Hexagonal Tl3Br2I from first principles

The formula and the starting structure were drawn at random, so another structure may well be more stable.

How was it computed?
GPAW relaxed the cell in PBEsol, with GPAW's PBE PAW data sets, plane waves to 550 eV, Gaussian smearing of 0.02 eV. That geometry also served for the hybrid HSE03 (VASP). A copy was also relaxed with the machine-learned potential PET-MAD-S 1.6.

Computing times, on virtual CPUs of a shared server
Method | k-points | One run
PBEsol (GPAW) | 6×6×2 | 55 s on 2 CPUs
r2SCAN (VASP) | 6×6×2 | not given
HSE03 (VASP) | 4×4×1 | not given
PET-MAD-S 1.6 | n/a | under 1 s on 1 CPU
One run is the wall time to compute the 6-atom cell from scratch, at fixed geometry with those k-points, plus any analysis of its bands, orbitals and charges, which differs between methods.

Spin-orbit coupling is left out of the properties listed below, though the crystal holds I and Tl. The formation energy's elemental references include the Br2 molecule and the I2 molecule.

Where are the atoms?
The crystal is hexagonal (P-6m2). Its primitive cell in JSON:
{"lattice_angstrom": [[4.5334, 0.0, 0.0], [-2.2667, 3.926, 0.0], [0.0, 0.0, 12.3593]], "species": ["Br", "Br", "I", "Tl", "Tl", "Tl"], "fractional": [[0.3333, 0.6667, 0.3379], [0.3333, 0.6667, 0.6621], [0.0, 0.0, 0.0], [0.6667, 0.3333, 0.1787], [0.6667, 0.3333, 0.5], [0.6667, 0.3333, 0.8213]]}

What does the calculation predict?
Band gap (eV): PBEsol gives 1.55, HSE03 gives 2.15
Formation energy (eV/atom): PBEsol gives −0.816, PET-MAD-S 1.6 gives −1.001
Volume per atom (Å³): PBEsol gives 36.66, PET-MAD-S 1.6 gives 39.25
Bulk modulus (GPa): PBEsol gives 20, PET-MAD-S 1.6 gives 17
Harmonic-mean electron mass (m_e): PBEsol gives 0.218

In PBEsol the gap is direct; the valence edge is mainly Tl s, Br p and I p; the conduction edge is mainly Tl p.

What is known of its stability?
At 0 K, PBEsol finds no imaginary vibration at the zone centre.